Relaxed surfaces of La9O8C48 (R-3m)

Miller indices refer to the conventional cell with roughly a = 8.6 Å, c = 37.3 Å. A slab's termination, or an adsorbate's site, needn't be the most stable one. Unless it was free, the lattice is the bulk crystal's, which may come from another functional.

A (21-31) slab (192 C, 36 La and 32 O atoms), relaxed in r2SCAN+rVV10 with the first 95 atoms held:
260
Lattice="13.2646 0 0 5.0058 21.0482 0 0 0 26.7946" pbc="T T F"
C 10.84 1.072 11.395
C 7.928 8.039 11.41
C 6.715 11.595 11.391
C 17.226 18.612 11.394
C 2.424 0.375 11.54
C 13.096 7.442 11.534
C 11.582 10.915 11.537
C 8.829 17.929 11.53
O 6.558 3.395 11.638
O 15.669 13.97 11.589
La 4.372 2.569 11.809
La 13.499 13.109 11.794
C 8.853 5.776 11.877
C 7.601 9.352 11.862
C 4.848 16.366 11.853
C 16.766 19.88 11.86
C 13.852 5.143 12.004
C 12.634 8.717 12.002
C 9.881 15.728 11.977
C 8.348 19.18 11.999
C 9.923 3.603 12.325
C 8.39 7.055 12.347
C 5.637 14.066 12.322
C 4.418 17.64 12.32
C 9.417 17.007 12.447
C 1.504 2.903 12.464
C 13.423 6.417 12.471
La 4.771 9.675 12.529
C 10.67 13.431 12.461
La 13.899 20.214 12.515
O 2.601 8.813 12.735
O 11.712 19.388 12.686
C 10.84 1.36 12.784
C 9.441 4.854 12.794
C 6.689 11.868 12.787
C 5.175 15.341 12.79
C 2.424 0.663 12.929
C 1.044 4.171 12.93
C 11.556 11.188 12.933
C 10.343 14.744 12.914
O 14.332 17.768 13.022
O 5.158 7.259 13.057
La 2.988 6.386 13.211
La 12.174 16.921 13.197
C 16.766 20.168 13.248
C 10.38 2.63 13.251
C 7.627 9.646 13.252
C 6.101 13.079 13.261
C 1.991 1.935 13.386
C 12.503 8.955 13.403
C 11.099 12.448 13.396
C 8.348 19.47 13.399
La 7.759 15.189 13.557
C 11.274 0.374 13.71
C 8.521 7.394 13.727
C 7.17 10.907 13.715
C 4.418 17.929 13.717
La 7.524 2.943 13.902
C 13.397 6.699 13.863
C 12.016 10.209 13.865
La 3.343 13.456 13.916
C 9.417 17.299 13.852
C 7.891 20.731 13.862
O 5.354 2.071 14.056
O 14.45 12.609 14.091
C 9.468 5.158 14.183
C 8.087 8.667 14.185
C 5.175 15.633 14.2
C 17.226 19.19 14.18
C 1.07 4.476 14.319
C 12.936 7.969 14.329
C 10.343 15.037 14.323
C 8.829 18.509 14.327
O 7.911 0.517 14.379
O 3.805 10.99 14.427
C 10.354 2.912 14.642
C 9.008 6.427 14.649
La 14.883 10.163 14.599
La 10.747 20.703 14.584
C 6.101 13.37 14.666
C 4.848 16.946 14.652
C 2.122 2.274 14.766
C 13.853 5.727 14.789
C 11.099 12.738 14.794
C 9.881 16.312 14.791
C 11.143 0.612 15.111
C 9.924 4.186 15.109
C 7.17 11.197 15.114
C 5.637 14.649 15.136
C 1.658 3.553 15.236
La 6.14 6.76 15.304
C 12.016 10.497 15.253
C 10.67 14.011 15.26
La 15.283 17.269 15.319
C 7.917 21.025 15.251
La 18.003 20.713 7.478
La 9.814 8.036 7.907
C 9.978 14.933 7.931
C 13.605 4.212 8.005
C 9.508 2.822 8.18
C 8.689 5.547 8.225
C 10.527 12.446 8.258
C 5.11 13.247 8.284
C 9.466 16.006 8.332
C 0.863 1.733 8.362
C 13.215 5.327 8.392
La 4.872 8.802 8.489
C 4.064 15.83 8.452
C 10.667 0.479 8.562
C 6.28 10.924 8.632
La 14.026 19.408 8.552
C 13.976 3.047 8.744
C 9.263 4.192 8.675
C 10.279 13.728 8.678
C 11.014 10.083 8.848
C 4.948 14.617 8.75
O 2.62 7.901 8.887
C 6.788 20.576 8.874
C 10.248 1.835 9.004
C 7.464 8.711 9.014
C 5.989 12.292 9.039
O 11.837 18.526 8.969
C 16.601 19.252 9.038
La 2.843 5.733 9.226
C 10.857 11.454 9.207
La 12.128 16.3 9.236
C 8.225 18.565 9.178
C 1.494 0.843 9.304
O 4.956 6.553 9.307
C 12.018 7.899 9.306
O 14.179 17.28 9.413
C 8.452 6.324 9.488
C 7.037 10.044 9.501
C 4.305 16.839 9.492
C 16.228 20.588 9.529
C 13.258 5.822 9.708
C 11.701 9.233 9.747
C 9.334 16.423 9.67
C 7.608 19.748 9.691
La 7.57 2.047 9.874
C 7.927 7.722 9.941
C 17.133 18.258 9.929
La 3.419 12.53 9.961
C 0.901 3.522 10.142
C 9.451 4.299 10.079
C 10.231 14.118 10.109
C 5.449 14.866 10.062
C 8.774 17.675 10.114
C 12.785 7.098 10.15
O 5.455 1.164 10.34
C 10.407 2.072 10.435
La 14.885 9.312 10.423
O 3.89 10.083 10.375
O 14.597 11.609 10.425
C 6.264 12.586 10.437
La 10.687 19.866 10.401
O 13.045 20.77 10.376
C 8.928 5.509 10.545
C 5.011 16.13 10.514
C 1.822 1.292 10.635
C 13.766 4.818 10.603
C 11.039 11.84 10.599
C 9.785 15.401 10.574
C 9.942 3.311 10.938
C 7.171 10.342 10.916
C 5.841 13.85 10.934
C 16.309 20.863 10.938
C 1.421 2.576 11.077
La 6.077 5.85 11.121
C 12.035 9.642 11.097
C 10.643 13.127 11.056
La 15.325 16.375 11.123
C 7.814 20.13 11.076
O 3.863 4.957 11.422
O 13.093 15.489 11.381
O 3.93 5.789 15.367
O 13.144 16.297 15.435
C 10.73 1.928 15.627
C 8.129 8.962 15.588
C 6.686 12.471 15.633
C 17.224 19.472 15.583
C 2.501 1.263 15.696
O 6.6 4.306 15.665
C 12.931 8.263 15.723
C 11.55 11.762 15.718
O 15.761 14.864 15.717
C 8.758 18.77 15.735
La 4.398 3.431 15.958
C 9.091 6.75 16.009
C 4.966 17.284 16.013
C 16.712 20.72 16.031
C 7.622 10.213 16.058
C 13.825 6.027 16.204
C 12.555 9.552 16.166
La 13.561 13.977 16.166
C 9.706 16.537 16.202
C 8.288 20.022 16.195
O 2.653 9.119 16.251
C 9.994 4.507 16.447
C 5.946 15.051 16.428
C 8.538 7.954 16.523
C 4.486 18.516 16.517
O 14.08 18.754 16.617
La 8.829 0.073 16.736
C 1.52 3.744 16.662
C 13.425 7.318 16.67
O 5.083 8.025 16.749
La 4.683 10.42 16.681
C 10.694 14.265 16.667
C 9.212 17.798 16.685
O 11.546 20.246 16.725
C 9.561 5.767 16.882
C 5.528 16.324 16.861
La 12.026 17.852 16.975
C 2.387 1.519 17.111
C 10.855 2.265 17.096
C 14.321 5.013 17.105
C 11.758 12.146 17.094
C 6.637 12.736 17.106
C 10.225 15.546 17.104
La 3.043 7.166 17.176
C 11.918 0.001 17.433
C 10.289 3.64 17.539
C 12.941 10.015 17.474
C 7.35 10.345 17.49
C 6.272 14.202 17.536
C 1.806 2.727 17.596
C 11.334 13.418 17.578
C 8.301 20.339 17.605
O 3.21 11.863 17.714
La 3.547 14.194 17.829
C 11.549 1.35 17.922
O 5.279 2.786 17.893
C 8.133 7.96 17.921
C 12.637 11.341 17.862
La 7.478 3.74 18.017
C 6.797 11.626 17.964
C 4.585 18.744 17.957
C 2.816 0.549 18.076
O 7.673 1.417 18.139
C 13.652 7.823 18.068
C 9.35 18.232 18.088
O 14.616 13.775 18.241
C 9.326 5.72 18.283
C 7.417 9.149 18.314
C 5.488 16.377 18.277
C 17.57 20.129 18.345
C 14.304 5.496 18.434
C 13.622 9.166 18.419
C 10.311 16.049 18.406
C 9.015 19.509 18.529
La 5.499 0.579 18.579
C 9.779 4.309 18.737
C 8.328 6.677 18.678
C 5.868 14.946 18.725
C 14.023 6.652 18.801
C 10.077 17.217 18.81
C 4.939 17.6 18.784
La 14.62 11.615 19.109
La 0.5 1.132 19.184

A (12-32) slab (192 C, 36 La and 32 O atoms), relaxed in r2SCAN+rVV10 with the first 97 atoms held:
260
Lattice="15.7792 0 0 -1.8938 17.8446 0 0 0 26.7258" pbc="T T F"
C 4.755 1.75 11.327
C 9.383 7.695 11.337
C 11.819 10.598 11.32
C 0.528 16.642 11.341
La 10.618 5.045 11.423
La 14.419 5.141 11.447
La 1.769 13.955 11.409
La 5.545 14.103 11.445
C -0.108 2.475 11.512
C 4.52 8.424 11.511
C 6.695 11.487 11.539
C 11.464 17.341 11.513
C 3.963 0.665 11.797
C 6.411 3.539 11.761
O 12.58 6.546 11.82
C 11.039 9.481 11.785
C 13.225 12.562 11.801
O 3.731 15.514 11.793
C 14.897 1.366 11.974
C 1.407 4.353 11.971
C 6.036 10.3 11.978
C 8.251 13.372 12.006
C 5.634 2.426 12.225
C 7.85 5.499 12.253
C 12.478 11.445 12.26
C -1.012 14.432 12.257
O 10.154 0.284 12.438
C 0.66 3.236 12.43
C 2.846 6.317 12.446
O 1.305 9.252 12.411
C 9.923 15.133 12.434
C 7.474 12.259 12.47
C 7.191 4.312 12.692
C 9.365 7.375 12.72
C 13.993 13.323 12.719
C 0.528 16.302 12.718
La 8.34 1.696 12.786
La 12.117 1.843 12.822
La -0.533 10.658 12.784
La 3.268 10.753 12.808
C 2.066 5.2 12.911
C 4.502 8.103 12.894
C 9.131 14.049 12.904
C 11.464 17.001 12.89
O 1.43 12.171 13.131
C 3.963 0.324 13.183
O 10.306 3.289 13.179
C 8.597 6.274 13.179
C 10.93 9.227 13.185
C -0.221 15.18 13.169
C 14.897 1.027 13.352
C 3.623 7.086 13.374
C 6.062 9.945 13.355
C 10.691 15.894 13.352
La 4.628 4.584 13.498
C 5.634 2.082 13.623
C 10.139 8.141 13.645
C 12.451 11.119 13.645
C 1.301 17.068 13.642
C 0.66 2.894 13.818
O 14.73 5.879 13.818
C 5.294 8.844 13.814
C 7.584 11.833 13.828
C 12.212 17.785 13.811
O 5.933 14.841 13.866
C 4.755 1.065 14.103
C 7.191 3.968 14.085
C 11.678 10.012 14.107
C 14.012 12.964 14.093
La 12.92 7.325 14.174
La 0.916 7.472 14.211
La 4.095 16.259 14.189
La 7.896 16.355 14.213
C -0.108 1.793 14.277
C 2.066 4.856 14.304
C 6.835 10.71 14.279
C 9.149 13.689 14.278
C -0.111 14.754 14.526
C 6.411 2.851 14.551
C 8.597 5.932 14.567
O -0.897 8.884 14.559
C 13.219 11.88 14.563
O 6.058 17.761 14.586
C 1.407 3.669 14.744
C 8.375 12.581 14.74
C 10.664 15.567 14.736
C 3.623 6.742 14.772
C 7.85 4.815 15.026
C 10.139 7.802 15.022
C -0.888 13.641 14.991
C 1.327 16.713 15.019
O 12.456 2.622 15.177
C 2.846 5.629 15.236
C 5.294 8.503 15.2
O 3.632 11.498 15.204
C 9.917 14.45 15.196
C 12.103 17.531 15.211
La 15.638 0.083 7.513
C 1.455 5.284 8.002
La 8.351 10.533 7.976
C 8.492 14.122 7.999
C 7.867 6.206 8.105
C 6.245 3.915 8.188
C 12.889 13.084 8.195
C -1.495 15.561 8.201
C 9.93 16.208 8.232
C 0.784 4.298 8.329
C 2.759 7.453 8.284
C 7.756 13.155 8.308
C 6.986 5.203 8.638
C 9.284 8.369 8.551
C 0.199 17.481 8.604
C 13.313 0.256 8.735
C 2.239 6.235 8.699
C 13.679 14.305 8.677
C 9.278 15.077 8.681
C 4.19 9.378 8.845
O 1.266 10.444 8.789
La 3.222 11.62 8.762
O 10.296 1.396 8.888
La 12.193 2.634 8.862
La 8.452 2.875 8.947
La -0.565 11.866 8.901
C 4.128 1.197 8.954
C 8.553 7.167 8.959
C 10.741 10.383 9.024
C -0.535 16.297 9.069
C 14.874 2.044 9.171
C 3.605 8.126 9.213
C 5.975 11.032 9.171
C 10.706 16.936 9.169
C 3.11 0.249 9.441
C 5.677 3.292 9.384
O 10.361 4.1 9.436
C 12.468 12.343 9.416
O 1.326 13.088 9.44
C 10.119 9.116 9.474
C 14.135 0.936 9.679
C 0.686 3.853 9.67
C 5.188 9.935 9.677
C 7.573 12.831 9.698
C 4.807 2.062 9.833
C 11.675 11.07 9.843
La 0.955 8.52 10.004
C -0.117 2.768 10.107
C 6.956 5.147 10.053
C 2.23 5.78 10.104
C 6.718 11.77 10.127
C 13.881 14.089 10.063
C 9.205 14.673 10.109
O 5.995 15.969 10.145
La 7.927 17.345 10.054
O 14.819 7.056 10.164
La 13.017 8.374 10.169
La 4.16 17.365 10.175
C 8.572 6.949 10.403
C -0.322 15.917 10.442
O 7.914 0.988 10.51
C 6.233 4.019 10.476
O -0.998 9.962 10.514
C 13.152 12.97 10.489
C 1.456 4.659 10.57
C 3.75 7.657 10.571
C 8.353 13.63 10.597
C 10.736 16.549 10.566
C 7.772 5.903 10.905
C 10.223 8.744 10.875
C -1.08 14.834 10.917
C 1.28 17.758 10.86
C 2.965 6.571 11.035
C 9.966 15.449 11.03
C 14.147 0.583 11.068
C 5.294 9.513 11.055
O 12.556 3.533 11.191
O 3.647 12.493 11.179
O 12.389 5.47 15.307
C 4.706 0.781 15.51
La 10.562 3.992 15.537
La 14.316 4.232 15.547
C 9.367 6.669 15.534
C 11.622 9.727 15.503
C 0.572 15.551 15.508
La 1.773 12.905 15.559
La 5.534 13.089 15.576
C -0.121 1.453 15.662
C 4.496 7.417 15.681
C 6.829 10.36 15.663
C 11.404 16.361 15.669
O 3.656 14.536 15.754
C 6.198 2.691 15.947
C 10.923 8.562 15.935
C 13.16 11.577 15.936
C 2.047 17.511 15.963
C 14.849 0.382 16.119
C 1.44 3.299 16.131
C 6.025 9.289 16.132
C 8.372 12.234 16.132
C -0.983 13.358 16.324
C 5.447 1.589 16.445
C 7.712 4.593 16.376
C 12.366 10.521 16.434
O 8.329 16.985 16.446
O 1.24 8.104 16.491
O 10.192 1.951 16.631
C 0.695 2.17 16.583
C 2.945 5.265 16.622
C 7.519 11.184 16.605
C 9.907 14.17 16.604
La 11.992 0.765 16.787
C 6.893 3.536 16.82
La 3.083 9.701 16.796
O 1.235 11.043 16.783
C 13.948 12.346 16.789
La 8.273 0.667 16.987
C 2.214 4.111 17.03
C 9.571 6.2 16.956
C 9.129 13.047 17.031
C 0.56 15.223 16.957
C 4.317 7.198 17.113
La -0.611 9.612 17.099
C 11.431 15.984 17.08
C 11.226 8.061 17.256
C 8.645 5.011 17.39
C -0.357 14.037 17.4
O 6.024 14.151 17.424
C 2.153 17.129 17.361
O 14.659 5.363 17.466
C 5.676 9.201 17.542
C 13.107 17.733 17.472
C 3.478 6.136 17.578
C 10.507 15.007 17.565
C 10.648 6.765 17.695
C 5.666 1.199 17.821
C 12.583 10.161 17.824
C 1.367 15.984 17.871
C 12.383 16.603 17.95
C 0.747 1.674 17.983
C 4.709 8.24 17.984
C 7.152 11.016 18.027
C 7.285 3.134 18.13
C 12.144 8.788 18.117
La 0.952 6.389 18.184
C 14.022 12.235 18.198
La 7.895 15.284 18.185
C 3.173 17.759 18.188
La 4.138 15.489 18.274
C 0.137 0.502 18.397
C 2.126 3.655 18.37
C 8.528 4 18.414
C 6.094 10.217 18.435
C 8.89 12.721 18.396
O 6.107 16.661 18.364
C 6.739 1.888 18.593
C -0.884 13.418 18.644
C 1.54 2.604 18.683
O -0.714 7.842 18.656
C 13.459 10.983 18.692
C 8.022 11.882 18.719
La 13.087 6.661 18.788
La -1.145 15.946 19.106

A (10-11) slab (96 C, 18 La and 16 O atoms), relaxed in r2SCAN+rVV10 with the first 53 atoms held:
130
Lattice="8.5459 0 0 -4.273 12.5575 0 0 0 29.8319" pbc="T T F"
C -3.559 11.212 12.317
C -0.715 11.207 12.313
C 0.715 11.207 12.313
C 3.559 11.212 12.317
C 1.424 3.045 12.689
C 7.122 3.045 12.689
C 2.844 3.071 12.68
C 5.702 3.071 12.68
La -2.125 8.671 12.816
La 2.125 8.671 12.816
O -2.099 6.37 13.262
O 2.099 6.37 13.262
C -1.428 11.422 13.522
C 1.428 11.422 13.522
C -2.85 11.453 13.521
C 2.85 11.453 13.521
C -0.709 3.289 13.903
C 0.709 3.289 13.903
C 3.553 3.45 13.858
C 4.993 3.45 13.858
O 0 8.356 14.1
O 4.273 8.398 14.136
La 0 6.064 14.59
La 4.273 6.118 14.593
C -3.564 11.696 14.733
C 3.564 11.696 14.733
C -0.717 11.526 14.755
C 0.717 11.526 14.755
C 1.416 3.557 15.105
C 7.13 3.557 15.105
C 2.836 3.695 15.077
C 5.71 3.695 15.077
La 4.273 1.454 15.527
C -2.857 11.909 15.949
C 2.857 11.909 15.949
C -1.437 11.771 15.977
C 1.437 11.771 15.977
C -0.709 3.77 16.321
C 0.709 3.77 16.321
C 3.556 3.939 16.299
C 4.99 3.939 16.299
La 0 9.347 16.462
La 4.273 9.401 16.464
O 0 7.068 16.918
O 4.273 7.109 16.954
C -0.72 12.015 17.196
C 0.72 12.015 17.196
C -3.564 12.177 17.152
C 3.564 12.177 17.152
C 1.423 4.012 17.533
C 2.845 4.043 17.532
C 5.701 4.043 17.532
C 7.123 4.012 17.533
La 4.273 11.569 7.332
C 1.484 0.939 8.244
C 7.062 0.939 8.244
C 2.806 1.014 8.27
C 5.74 1.014 8.27
C -1.453 10.007 8.8
C 1.453 10.007 8.8
C -2.833 10.119 8.766
C 2.833 10.119 8.766
C 0.715 1.587 9.274
C 3.569 1.642 9.276
C 4.977 1.642 9.276
C 7.83 1.587 9.274
La 0 7.994 9.338
La 4.273 8.038 9.477
C -0.722 10.589 9.9
C 0.722 10.589 9.9
C -3.554 10.681 9.894
C 3.554 10.681 9.894
O 0 5.763 10.183
O 4.273 5.788 10.164
C 1.417 2.162 10.373
C 2.847 2.181 10.377
C 5.699 2.181 10.377
C 7.129 2.162 10.373
O -2.155 7.709 10.687
O 2.155 7.709 10.687
La 2.137 5.35 11.03
La 6.409 5.35 11.03
C -2.845 10.991 11.101
C -1.424 10.983 11.09
C 1.424 10.983 11.09
C 2.845 10.991 11.101
C -0.709 2.629 11.524
C 0.709 2.629 11.524
C 3.561 2.67 11.513
C 4.985 2.67 11.513
O -2.161 9.135 17.624
O 2.161 9.135 17.624
C 1.428 0.098 18.297
C 2.848 0.073 18.291
C 5.698 0.073 18.291
C 7.118 0.098 18.297
La -2.144 6.848 18.351
La 2.144 6.848 18.351
C -0.713 4.217 18.747
C 0.713 4.217 18.747
C 3.558 4.24 18.749
C 4.988 4.24 18.749
C 0.714 0.536 19.449
C 7.832 0.536 19.449
C 3.56 0.514 19.454
C 4.986 0.514 19.454
La -2.132 10.348 19.829
La 2.132 10.348 19.829
C -1.423 4.663 19.911
C 1.423 4.663 19.911
C 2.844 4.658 19.912
C 5.701 4.658 19.912
O -2.143 8.111 20.344
O 2.143 8.111 20.344
C 1.431 0.913 20.629
C 2.839 0.909 20.622
C 5.707 0.909 20.622
C 7.115 0.913 20.629
O 0 9.919 20.583
O 4.273 9.923 20.575
C -0.689 5.523 20.775
C 0.689 5.523 20.775
C 3.587 5.513 20.78
C 4.959 5.513 20.78
La 0 7.715 21.508
La 4.273 7.724 21.499
C 0.629 1.254 21.725
C 3.644 1.255 21.718
C 4.902 1.255 21.718
C 7.917 1.254 21.725
